Relaxed structures from a DFT study of interstitial H in amorphous In-Ga-Zn oxide (In:Ga:Zn = 2:2:1)

They can include metastable forms and reference structures, such as a clean host or a free molecule. Learned potentials proposed many of the starting structures, and made any amorphous part.

A periodic cell (Ga28HIn28O98Zn14, charge +1), relaxed in HSE06:
169
Lattice="12.9777 0 0 0 12.9777 0 0 0 12.9777" pbc="T T T"
O 5.209 5.691 0.073
O 7.791 7.766 0.113
Ga 9.243 10.693 0.073
Ga 6.196 11.068 0.205
Zn 4.879 3.662 0.371
Zn 2.13 2.393 0.534
In 3.329 6.567 0.452
O 6.017 12.863 0.463
In 12.664 10.09 0.587
O 9.46 3.717 0.704
In 10.907 5.166 0.667
Ga 9.583 7.829 0.731
O 1.819 9.943 0.889
O 3.293 0.953 1.044
O 4.667 10.253 1.025
O 9.07 0.66 1.107
O 12.695 12.226 1.127
O 10.243 9.527 1.156
O 7.743 10.746 1.171
In 6.51 6.73 1.442
Ga 0.527 6.855 1.586
O 12.56 8.384 1.837
O 12.468 5.403 1.996
O 9.829 6.493 1.98
O 4.66 7.485 2.034
In 7.269 0.17 2.161
In 9.649 2.288 2.225
O 1.666 3.231 2.249
O 4.683 3.54 2.315
O 2.187 6.422 2.254
O 7.156 5.043 2.461
Ga 4.699 9.251 2.587
Zn 3.83 0.227 2.668
O 11.591 2.719 2.667
Ga 2.001 10.3 2.719
Ga 0.065 3.895 2.814
O 7.669 2.211 2.974
Zn 8.072 9.802 2.964
Ga 12.591 12.299 3.006
Ga 6.357 3.54 3.075
O 7.459 7.716 3.095
O 0.265 10.558 3.194
Ga 3.157 3.301 3.34
O 5.614 0.137 3.393
In 11.419 9.393 3.426
O 3.106 9.072 3.545
O 10.967 11.641 3.512
O 2.849 11.732 3.496
In 8.666 6.005 3.582
O 5.987 9.813 3.716
O 8.102 11.849 3.704
In 3.252 6.754 3.931
O 0.188 0.659 4.098
O 3.383 1.663 4.188
O 9.531 9.229 4.169
O 9.866 1.283 4.386
Ga 9.658 12.389 4.55
O 12.969 3.944 4.64
O 2.987 4.578 4.649
In 11.788 2.059 4.737
O 9.041 4.334 4.763
Zn 6.486 11.503 4.785
O 6.059 3.308 4.903
O 5.031 6.661 5.017
In 6.533 8.121 5.024
O 12.283 8.238 5.027
Zn 1.787 1.036 5.124
In 5.229 1.214 5.192
In 8.235 2.453 5.292
In 3.387 11.077 5.414
O 8.267 6.822 5.607
O 2.327 7.251 5.707
O 7.204 0.806 5.888
Zn 5.254 4.864 5.86
H 8.909 7.5 5.88
Ga 0.945 8.382 5.924
Zn 9.181 9.953 5.957
O 5.103 12.142 5.96
O 7.224 9.824 6.084
O 1.508 10.088 6.213
Ga 12.36 4.549 6.286
O 9.739 11.754 6.276
Ga 2.362 4.038 6.394
O 2.255 12.616 6.412
O 11.668 2.881 6.637
O 10.992 5.767 6.563
Ga 11.472 7.542 6.57
O 1.774 2.3 6.687
O 4.149 9.576 6.677
In 8.904 5.049 6.805
Zn 3.947 7.476 6.815
O 12.021 12.914 7.034
O 9.993 8.499 7.065
O 3.911 4.473 7.249
O 0.93 4.997 7.167
In 0.577 11.664 7.249
O 4.855 1.587 7.337
O 8.76 3.067 7.255
O 5.853 7.672 7.37
O 6.541 4.853 7.51
O 0.067 7.784 7.494
In 6.598 0.353 7.823
In 6.015 9.767 7.809
Ga 10.335 12.562 7.934
In 2.979 0.94 8.011
In 12.524 1.761 8.145
In 2.799 9.777 8.285
In 5.311 3.346 8.465
Ga 6.565 6.425 8.468
O 8.453 6.37 8.474
O 8.55 12.943 8.522
O 2.911 7.619 8.648
Ga 9.174 8.127 8.642
In 1.181 6.434 8.693
O 0.98 10.498 8.945
O 6.298 11.571 8.925
O 1.116 0.527 9
O 10.753 1.116 9.026
O 3.389 11.96 8.974
O 7.807 9.259 9.1
In 8.985 2.214 9.154
O 6.788 1.985 9.315
O 10.469 11.147 9.278
O 4.552 9.625 9.463
O 3.143 2.454 9.653
O 12.897 2.986 9.795
In 8.321 11.296 9.885
O 10.146 3.85 10.026
O 10.093 7.474 10.045
O 4.954 4.553 10.122
Zn 9.406 5.606 10.224
O 6.1 7.126 10.201
Zn 4.165 7.86 10.216
Ga 4.817 11.393 10.205
O 1.933 5.2 10.313
O 12.818 6.75 10.335
In 1.708 11.912 10.305
Zn 1.418 1.993 10.437
Ga 3.295 4.006 10.65
Ga 11.38 11.071 10.843
O 4.939 0.157 10.932
Ga 11.516 3.061 10.985
Ga 11.535 7.799 11.095
In 7.25 8.633 11.215
Zn 6.125 5.453 11.338
O 12.913 11.993 11.327
In 6.665 1.13 11.4
O 8.678 2.053 11.383
O 8.002 5.136 11.492
Ga 0.566 5.513 11.516
O 8.924 9.843 11.452
O 6.034 10.341 11.526
O 8.101 12.539 11.543
O 12.025 9.492 11.627
O 3.23 11.258 11.633
O 11.248 1.512 12.107
O 3.599 8.152 12.063
O 1.142 1.363 12.214
O 12.223 4.375 12.152
Ga 9.558 0.591 12.27
O 10.511 11.863 12.347
Ga 8.177 3.557 12.369
O 3.142 3.797 12.484
Zn 4.057 0.106 12.606
Ga 12.644 0.361 12.596
O 10.805 6.978 12.582
O 6.478 2.851 12.661
Ga 3.307 9.818 12.758
O 1.243 6.548 12.868

A periodic cell (Ga28HIn28O98Zn14, charge +1), relaxed in r2SCAN:
169
Lattice="12.9777 0 0 0 12.9777 0 0 0 12.9777" pbc="T T T"
O 5.125 5.66 0.056
O 7.677 7.753 0.107
Ga 9.18 10.698 0.129
Ga 6.171 11.135 0.222
Zn 4.831 3.634 0.359
In 3.266 6.584 0.443
O 5.964 12.941 0.398
Zn 2.102 2.407 0.523
In 12.843 10.239 0.519
In 10.929 5.116 0.632
O 9.473 3.688 0.675
Ga 9.492 7.72 0.659
O 1.917 9.932 0.916
O 3.314 1.003 1.036
O 4.706 10.257 1.059
O 9.101 0.781 1.177
O 12.774 12.324 1.177
O 9.876 9.411 1.323
O 7.697 10.911 1.269
In 6.448 6.613 1.425
Ga 0.454 6.951 1.531
O 12.44 8.475 1.668
O 9.819 6.427 1.922
O 12.466 5.46 1.973
In 7.249 0.241 2.075
O 4.621 7.454 2.068
O 1.673 3.26 2.218
O 4.64 3.559 2.307
O 7.175 4.903 2.332
O 2.107 6.59 2.251
In 9.595 2.482 2.393
Zn 3.852 0.218 2.634
O 11.684 2.68 2.555
Ga 4.771 9.22 2.611
Zn 8.081 9.337 2.694
Ga 2.046 10.349 2.739
Ga 0.069 3.939 2.767
O 7.543 2.125 3.003
O 7.461 7.522 3.047
Ga 12.625 12.31 3.047
Ga 6.305 3.507 3.075
O 0.27 10.538 3.127
Ga 3.137 3.283 3.341
In 11.347 9.396 3.332
H 8.623 11.321 3.269
O 5.629 12.942 3.364
In 8.716 5.79 3.529
O 2.745 11.857 3.516
O 3.212 9.219 3.64
O 6.181 9.707 3.625
O 10.984 11.643 3.554
O 8.219 12.015 3.812
In 3.247 6.72 3.921
O 9.39 3.901 4.145
O 9.441 9.343 4.118
O 0.189 0.657 4.162
O 3.428 1.649 4.184
O 9.931 1.265 4.474
O 0.001 4.027 4.602
O 2.939 4.579 4.623
In 11.811 2.156 4.673
Zn 6.461 11.338 4.72
Ga 9.847 12.439 4.758
O 6.099 3.338 4.928
O 5.005 6.656 5.045
O 12.209 8.251 4.957
Zn 1.825 0.995 5.106
In 6.711 7.934 5.081
In 5.286 1.149 5.157
In 8.273 2.474 5.272
O 8.135 6.391 5.442
In 3.373 11.038 5.381
O 2.291 7.266 5.675
O 7.251 0.808 5.892
Zn 5.299 4.883 5.896
Ga 0.88 8.374 5.873
O 5.136 12.074 5.923
Zn 9.149 9.899 5.953
O 7.204 9.779 6.066
Ga 12.322 4.604 6.247
O 1.464 10.077 6.184
Ga 2.331 4.033 6.372
O 9.743 11.693 6.406
O 2.259 12.589 6.419
O 10.918 5.779 6.512
Ga 11.373 7.565 6.505
O 11.655 2.929 6.601
O 1.732 2.282 6.681
O 4.122 9.568 6.69
Zn 3.944 7.498 6.762
In 8.824 5.157 6.916
O 12.002 12.936 7.039
O 0.903 4.992 7.148
O 10.014 8.593 7.129
O 8.796 3.155 7.198
O 3.889 4.457 7.219
In 0.541 11.648 7.228
O 4.853 1.551 7.304
O 5.854 7.661 7.375
O 12.976 7.766 7.428
O 6.51 4.838 7.59
In 6.617 0.364 7.824
In 5.994 9.774 7.796
In 2.978 0.915 8.002
Ga 10.36 12.605 8.019
In 12.581 1.822 8.071
In 2.769 9.784 8.288
In 5.242 3.321 8.476
Ga 6.487 6.417 8.531
O 8.568 0.025 8.582
O 8.383 6.432 8.559
In 1.144 6.453 8.648
O 2.893 7.623 8.621
Ga 9.141 8.175 8.648
O 6.295 11.591 8.931
O 1.103 0.543 9.025
O 10.791 1.219 9.019
O 0.939 10.507 8.961
O 3.368 11.948 8.974
In 8.979 2.273 9.147
O 7.772 9.303 9.126
O 6.788 2.018 9.303
O 10.469 11.212 9.376
O 4.543 9.628 9.477
O 3.167 2.492 9.606
O 12.928 3.046 9.756
In 8.303 11.321 9.928
O 10.134 3.913 10.023
O 4.934 4.593 10.114
O 10.063 7.532 10.056
O 6.029 7.138 10.238
Zn 4.112 7.849 10.198
Ga 4.802 11.411 10.2
O 1.937 5.249 10.289
Zn 9.401 5.671 10.3
O 12.779 6.746 10.301
In 1.683 11.931 10.324
Zn 1.434 2.038 10.406
Ga 3.278 4.043 10.64
O 4.909 0.21 10.872
Ga 11.516 3.057 10.921
Ga 11.345 11.071 10.947
Ga 11.524 7.806 11.091
In 7.183 8.653 11.213
In 6.665 1.139 11.393
O 8.678 2.068 11.386
Zn 6.103 5.448 11.353
O 7.977 5.16 11.528
Ga 0.55 5.512 11.48
O 8.882 9.847 11.509
O 6.01 10.399 11.542
O 12.947 11.896 11.494
O 8.123 12.544 11.622
O 11.977 9.479 11.69
O 3.238 11.291 11.652
O 11.271 1.491 12.046
O 12.257 4.331 12.131
O 3.62 8.165 12.058
O 1.204 1.336 12.164
Ga 9.569 0.635 12.353
Ga 8.156 3.564 12.39
Zn 4.014 0.183 12.544
O 3.093 3.806 12.468
O 10.736 6.915 12.511
O 10.514 11.84 12.489
Ga 12.673 0.415 12.628
O 6.448 2.862 12.659
O 1.194 6.589 12.826
Ga 3.386 9.835 12.754

A periodic cell (Ga28HIn28O98Zn14, charge +1), relaxed in HSE06:
169
Lattice="12.9777 0 0 0 12.9777 0 0 0 12.9777" pbc="T T T"
O 5.103 5.674 0.058
O 7.671 7.735 0.094
Ga 9.183 10.678 0.128
Ga 6.185 11.143 0.219
Zn 4.831 3.643 0.357
O 5.971 12.942 0.405
Zn 2.108 2.376 0.531
In 3.283 6.646 0.469
In 12.852 10.221 0.531
In 10.932 5.122 0.632
O 9.476 3.701 0.664
Ga 9.48 7.704 0.66
O 1.92 9.957 0.926
O 3.282 0.946 1.045
O 4.712 10.272 1.057
O 9.087 0.8 1.169
O 12.745 12.296 1.163
O 9.864 9.391 1.316
O 7.707 10.916 1.258
In 6.447 6.619 1.42
Ga 0.465 6.945 1.546
O 12.461 8.478 1.693
O 9.81 6.41 1.917
O 12.477 5.451 1.96
In 7.242 0.269 2.066
O 4.641 7.472 2.056
O 1.672 3.254 2.227
O 4.644 3.538 2.306
O 7.151 4.917 2.335
O 2.123 6.627 2.266
In 9.589 2.495 2.379
O 11.671 2.683 2.56
Ga 4.778 9.233 2.607
Zn 3.856 0.216 2.655
Zn 8.109 9.336 2.703
Ga 0.064 3.931 2.767
Ga 2.053 10.347 2.756
O 7.546 2.139 2.986
O 7.467 7.521 3.041
Ga 12.624 12.31 3.038
Ga 6.305 3.509 3.075
O 0.279 10.546 3.137
H 8.631 11.372 3.208
Ga 3.139 3.285 3.342
In 11.376 9.4 3.361
O 5.646 12.967 3.368
In 8.703 5.782 3.516
O 2.764 11.839 3.543
O 3.223 9.21 3.627
O 6.194 9.706 3.613
O 10.994 11.641 3.559
O 8.229 12.029 3.788
In 3.244 6.729 3.941
O 0.185 0.662 4.147
O 9.368 3.897 4.123
O 9.474 9.333 4.117
O 3.44 1.656 4.189
O 9.934 1.267 4.49
O 12.95 4.028 4.595
O 2.934 4.588 4.615
In 11.808 2.155 4.664
Zn 6.455 11.346 4.687
Ga 9.846 12.438 4.747
O 6.108 3.343 4.921
O 5.01 6.671 5.039
O 12.222 8.254 4.98
Zn 1.824 1.001 5.105
In 6.716 7.929 5.061
In 5.289 1.155 5.166
In 8.28 2.482 5.272
O 8.128 6.377 5.427
In 3.371 11.057 5.41
O 2.3 7.286 5.68
O 7.242 0.841 5.904
Zn 5.326 4.896 5.897
Ga 0.885 8.381 5.899
O 5.143 12.081 5.902
Zn 9.149 9.882 5.951
O 7.2 9.745 6.063
O 1.465 10.082 6.197
Ga 12.341 4.587 6.261
Ga 2.353 4.037 6.373
O 9.733 11.685 6.386
O 2.254 12.595 6.428
O 10.935 5.767 6.519
Ga 11.384 7.553 6.518
O 11.703 2.901 6.599
O 1.775 2.29 6.661
O 4.118 9.591 6.71
Zn 3.941 7.518 6.772
In 8.833 5.179 6.912
O 0.923 4.999 7.148
O 10.02 8.577 7.136
O 11.996 12.89 7.074
O 8.811 3.184 7.184
O 3.914 4.452 7.207
In 0.558 11.647 7.243
O 4.857 1.544 7.317
O 5.839 7.663 7.392
O 0.005 7.751 7.44
O 6.52 4.85 7.604
In 6.614 0.359 7.822
In 6 9.766 7.794
In 2.968 0.933 7.999
Ga 10.332 12.568 8.014
In 12.532 1.777 8.097
In 2.778 9.788 8.306
In 5.259 3.324 8.461
Ga 6.496 6.43 8.535
O 8.389 6.445 8.552
O 2.879 7.633 8.637
O 8.545 12.964 8.571
In 1.149 6.449 8.662
Ga 9.153 8.183 8.663
O 6.282 11.582 8.913
O 1.095 0.536 9.012
O 10.737 1.195 8.993
O 0.959 10.506 8.963
O 3.358 11.964 8.981
In 8.972 2.281 9.13
O 7.773 9.298 9.134
O 6.803 2.019 9.283
O 10.449 11.197 9.388
O 4.542 9.639 9.479
O 3.14 2.478 9.597
O 12.89 3.006 9.755
In 8.288 11.32 9.933
O 10.124 3.901 10.024
O 10.092 7.519 10.045
O 4.934 4.562 10.111
O 6.028 7.139 10.244
Zn 4.111 7.867 10.209
Ga 4.798 11.425 10.188
O 1.927 5.219 10.29
Zn 9.392 5.666 10.293
O 12.817 6.774 10.331
In 1.676 11.934 10.317
Zn 1.412 2.028 10.406
Ga 3.278 4.017 10.632
O 4.929 0.207 10.88
Ga 11.502 3.063 10.937
Ga 11.334 11.07 10.953
Ga 11.53 7.807 11.102
In 7.166 8.66 11.219
In 6.668 1.154 11.378
O 8.672 2.07 11.376
Zn 6.088 5.442 11.352
O 7.966 5.154 11.516
Ga 0.566 5.52 11.495
O 8.857 9.848 11.508
O 6.002 10.397 11.548
O 12.932 11.904 11.465
O 3.224 11.305 11.645
O 8.105 12.56 11.602
O 11.968 9.484 11.713
O 11.255 1.486 12.043
O 12.247 4.353 12.12
O 3.601 8.196 12.067
O 1.17 1.336 12.169
Ga 9.55 0.635 12.347
Ga 8.16 3.564 12.378
O 3.109 3.731 12.442
O 10.736 6.918 12.517
O 10.488 11.841 12.477
Zn 4.025 0.166 12.553
Ga 12.654 0.399 12.617
O 6.45 2.87 12.639
Ga 3.386 9.867 12.76
O 1.222 6.569 12.853

A periodic cell (Ga28HIn28O98Zn14, charge +1), relaxed in r2SCAN:
169
Lattice="12.9777 0 0 0 12.9777 0 0 0 12.9777" pbc="T T T"
O 5.301 5.646 0.15
Ga 9.252 10.77 0.063
O 7.748 7.828 0.175
Ga 6.173 11.04 0.273
Zn 4.902 3.635 0.408
Zn 2.147 2.446 0.522
In 3.301 6.39 0.473
O 5.962 12.844 0.476
In 10.848 5.215 0.568
In 12.767 10.111 0.614
O 9.388 3.795 0.74
Ga 9.564 7.918 0.691
O 1.902 9.894 0.896
O 3.397 1.076 1.038
O 9.078 0.777 1.106
O 4.776 10.089 1.133
O 12.738 12.273 1.117
O 10.212 9.587 1.182
O 7.77 10.85 1.183
In 6.479 6.801 1.523
Ga 0.485 6.797 1.578
O 12.501 8.322 1.756
O 9.741 6.576 1.946
O 12.355 5.368 1.971
In 7.264 0.266 2.102
O 4.527 7.326 2.096
O 1.672 3.245 2.218
In 9.669 2.41 2.313
O 2.085 6.255 2.284
O 4.674 3.629 2.357
O 11.737 2.511 2.509
Zn 3.825 0.253 2.672
Ga 0.031 3.852 2.736
O 7.141 5.239 2.707
Ga 2.093 10.258 2.728
Ga 4.885 9.096 2.751
O 7.591 2.272 2.936
Zn 8.15 9.91 2.923
O 0.296 10.49 3.049
Ga 12.627 12.251 2.994
Ga 6.341 3.643 3.12
O 6.745 8.402 3.088
Ga 3.119 3.333 3.343
In 11.396 9.321 3.35
O 5.622 0.287 3.43
O 11.006 11.518 3.5
O 2.817 11.775 3.485
In 9.006 5.67 3.578
O 3.132 8.996 3.563
O 8.114 11.84 3.674
In 3.217 6.726 3.911
O 9.6 3.796 4.139
O 9.472 9.087 4.077
O 5.342 10.403 4.092
O 0.177 0.559 4.165
O 3.345 1.685 4.19
O 9.892 1.138 4.354
Ga 9.717 12.282 4.544
O 12.943 3.932 4.573
In 11.773 2.046 4.654
O 2.978 4.55 4.698
H 5.908 9.97 4.772
Zn 6.579 12.017 4.817
O 6.126 3.389 4.963
O 12.253 8.194 4.967
Zn 1.781 0.976 5.129
O 4.981 6.604 5.086
In 5.182 1.398 5.233
In 8.329 2.418 5.197
In 6.742 7.712 5.215
O 8.251 6.316 5.375
In 3.549 11.062 5.357
O 2.298 7.193 5.723
O 7.207 0.839 5.843
Ga 0.918 8.343 5.887
Zn 9.126 9.809 5.871
Zn 5.222 4.849 5.955
O 7.153 9.638 5.962
O 5.179 12.254 6.144
Ga 12.311 4.509 6.226
O 1.539 10.033 6.169
O 9.694 11.625 6.265
Ga 2.325 4.009 6.419
O 2.312 12.559 6.4
O 10.921 5.72 6.479
Ga 11.4 7.509 6.501
O 11.651 2.829 6.583
O 1.742 2.252 6.711
O 4.178 9.552 6.696
Zn 3.946 7.457 6.789
In 8.841 5.1 6.953
O 12.018 12.849 7.017
O 8.789 3.096 7.132
O 0.866 4.949 7.148
O 10.013 8.536 7.082
In 0.587 11.592 7.176
O 3.856 4.471 7.312
O 4.822 1.651 7.351
O 5.89 7.604 7.393
O 0.005 7.747 7.44
O 6.526 4.817 7.631
In 6.525 0.303 7.783
In 6.03 9.734 7.8
Ga 10.331 12.523 7.899
In 2.989 0.884 8.013
In 12.568 1.732 8.08
In 2.806 9.759 8.272
O 8.414 6.424 8.533
O 8.533 12.949 8.454
In 5.239 3.337 8.569
In 1.157 6.429 8.636
Ga 6.514 6.388 8.588
O 2.917 7.589 8.634
Ga 9.184 8.17 8.638
O 0.98 10.486 8.94
O 1.151 0.53 9.026
O 10.756 1.118 8.967
O 6.306 11.541 8.957
O 3.413 11.924 8.995
In 8.969 2.196 9.08
O 7.804 9.284 9.097
O 6.783 1.964 9.293
O 10.469 11.16 9.297
O 4.564 9.579 9.483
O 3.208 2.496 9.712
O 12.914 2.991 9.734
O 10.135 3.877 9.897
In 8.33 11.317 9.883
O 10.101 7.507 10.039
O 4.946 4.64 10.181
Zn 9.442 5.638 10.236
Zn 4.117 7.827 10.241
Ga 4.827 11.347 10.246
O 1.897 5.204 10.284
O 12.815 6.808 10.303
O 6.085 7.145 10.269
In 1.737 11.883 10.326
Zn 1.437 2.018 10.41
Ga 3.282 4.074 10.698
O 4.919 0.154 10.916
Ga 11.5 3.073 10.881
Ga 11.408 11.125 10.855
Ga 11.548 7.868 11.076
In 7.238 8.656 11.232
O 8.694 2.087 11.346
O 12.941 12.048 11.337
In 6.664 1.118 11.374
Zn 6.152 5.485 11.413
O 8.037 5.154 11.493
Ga 0.527 5.545 11.474
O 8.933 9.849 11.476
O 12.048 9.544 11.644
O 6.022 10.351 11.57
O 8.123 12.558 11.558
O 3.284 11.197 11.692
O 11.268 1.558 12.056
O 12.151 4.416 12.057
O 3.651 8.043 12.109
O 1.185 1.416 12.208
Ga 9.58 0.654 12.279
Ga 8.166 3.557 12.359
O 10.532 11.925 12.352
O 10.765 7.045 12.547
Zn 4.046 0.116 12.601
Ga 12.666 0.429 12.606
O 3.141 3.978 12.563
O 6.474 2.827 12.66
Ga 3.412 9.72 12.816
O 1.206 6.527 12.857

A periodic cell (Ga28HIn28O98Zn14, charge +1), relaxed in HSE06:
169
Lattice="12.9777 0 0 0 12.9777 0 0 0 12.9777" pbc="T T T"
O 5.262 5.662 0.139
Ga 9.257 10.733 0.068
O 7.73 7.799 0.167
Ga 6.185 11.047 0.274
Zn 4.891 3.644 0.395
Zn 2.145 2.416 0.525
In 3.306 6.456 0.49
O 5.965 12.838 0.504
In 10.861 5.204 0.571
In 12.812 10.116 0.61
O 9.4 3.793 0.724
Ga 9.542 7.88 0.696
O 1.923 9.92 0.913
O 9.07 0.792 1.105
O 3.352 1.018 1.052
O 4.789 10.098 1.14
O 12.725 12.255 1.109
O 10.161 9.543 1.202
O 7.775 10.848 1.174
In 6.463 6.797 1.518
Ga 0.489 6.81 1.574
O 12.517 8.346 1.752
O 9.74 6.543 1.949
O 12.374 5.373 1.952
In 7.268 0.276 2.102
O 4.542 7.341 2.096
O 1.673 3.254 2.22
In 9.663 2.419 2.304
O 4.678 3.607 2.347
O 2.097 6.313 2.284
O 11.722 2.537 2.509
Zn 3.836 0.254 2.693
Ga 0.034 3.86 2.735
O 7.123 5.234 2.683
Ga 4.904 9.109 2.758
Ga 2.11 10.265 2.752
O 7.596 2.274 2.924
Zn 8.177 9.909 2.913
Ga 12.633 12.251 2.99
Ga 6.34 3.631 3.111
O 6.752 8.4 3.09
O 0.313 10.498 3.059
Ga 3.125 3.335 3.339
O 5.637 0.315 3.438
In 11.415 9.329 3.358
O 11.019 11.52 3.497
O 2.84 11.767 3.52
In 8.974 5.653 3.564
O 3.155 8.996 3.554
O 8.124 11.854 3.661
In 3.218 6.743 3.92
O 0.178 0.574 4.146
O 9.569 3.795 4.125
O 9.5 9.106 4.08
O 5.36 10.398 4.117
O 3.359 1.697 4.198
O 9.903 1.144 4.361
Ga 9.725 12.286 4.532
In 11.777 2.054 4.638
O 12.917 3.945 4.564
O 2.973 4.563 4.683
H 5.932 9.975 4.792
Zn 6.578 12.041 4.792
O 6.128 3.391 4.951
O 12.261 8.209 4.981
Zn 1.788 0.976 5.129
O 4.984 6.621 5.082
In 5.187 1.413 5.244
In 8.34 2.418 5.199
In 6.742 7.717 5.209
O 8.241 6.314 5.356
In 3.569 11.084 5.386
O 2.303 7.218 5.716
O 7.205 0.864 5.849
Zn 5.241 4.863 5.944
Ga 0.919 8.354 5.907
Zn 9.133 9.8 5.877
O 7.157 9.614 5.979
O 5.192 12.277 6.137
Ga 12.327 4.501 6.236
O 1.543 10.036 6.2
O 9.695 11.624 6.247
Ga 2.342 4.014 6.412
O 2.315 12.564 6.412
O 10.934 5.715 6.482
Ga 11.406 7.506 6.504
O 11.695 2.808 6.573
O 1.777 2.26 6.691
O 4.181 9.577 6.718
Zn 3.941 7.479 6.791
In 8.85 5.124 6.94
O 8.804 3.129 7.118
O 0.884 4.957 7.145
O 10.019 8.525 7.094
O 12.018 12.807 7.051
In 0.609 11.596 7.201
O 3.879 4.461 7.291
O 4.829 1.645 7.363
O 5.879 7.607 7.398
O 0.008 7.731 7.444
O 6.533 4.831 7.634
In 6.524 0.291 7.775
In 6.034 9.724 7.811
Ga 10.31 12.494 7.894
In 2.979 0.907 8.015
In 12.527 1.695 8.092
In 2.811 9.764 8.284
O 8.512 12.91 8.442
In 5.258 3.343 8.544
O 8.419 6.43 8.525
In 1.157 6.429 8.645
Ga 6.522 6.402 8.584
O 2.902 7.6 8.641
Ga 9.193 8.175 8.653
O 10.708 1.107 8.93
O 6.296 11.532 8.949
O 1.136 0.518 9.011
O 1 10.485 8.951
O 3.404 11.948 9.011
In 8.963 2.209 9.062
O 7.802 9.275 9.108
O 6.8 1.968 9.269
O 10.452 11.155 9.316
O 4.556 9.592 9.486
O 3.175 2.477 9.691
O 12.876 2.954 9.727
O 10.121 3.867 9.908
In 8.316 11.317 9.889
O 10.123 7.495 10.033
O 4.942 4.601 10.172
Zn 9.428 5.633 10.238
Zn 4.11 7.845 10.247
Ga 4.822 11.364 10.241
O 1.889 5.181 10.277
O 12.839 6.82 10.326
O 6.08 7.143 10.268
In 1.731 11.886 10.324
Zn 1.41 2.007 10.405
Ga 3.277 4.043 10.681
O 4.944 0.155 10.933
Ga 11.485 3.069 10.892
Ga 11.395 11.113 10.869
Ga 11.55 7.857 11.092
In 7.213 8.66 11.24
In 6.671 1.141 11.343
O 8.691 2.087 11.34
O 12.935 12.03 11.332
Zn 6.133 5.473 11.406
O 8.019 5.146 11.485
Ga 0.541 5.54 11.48
O 8.9 9.846 11.476
O 8.104 12.575 11.538
O 6.003 10.344 11.581
O 12.03 9.537 11.674
O 3.274 11.214 11.691
O 11.254 1.537 12.045
O 12.151 4.418 12.048
O 3.633 8.076 12.114
O 1.155 1.409 12.204
Ga 9.56 0.645 12.279
Ga 8.169 3.556 12.351
O 10.506 11.911 12.352
O 3.14 3.903 12.529
Zn 4.064 0.104 12.616
Ga 12.653 0.413 12.596
O 6.471 2.837 12.636
O 10.752 7.024 12.55
Ga 3.426 9.753 12.823
O 1.226 6.511 12.865
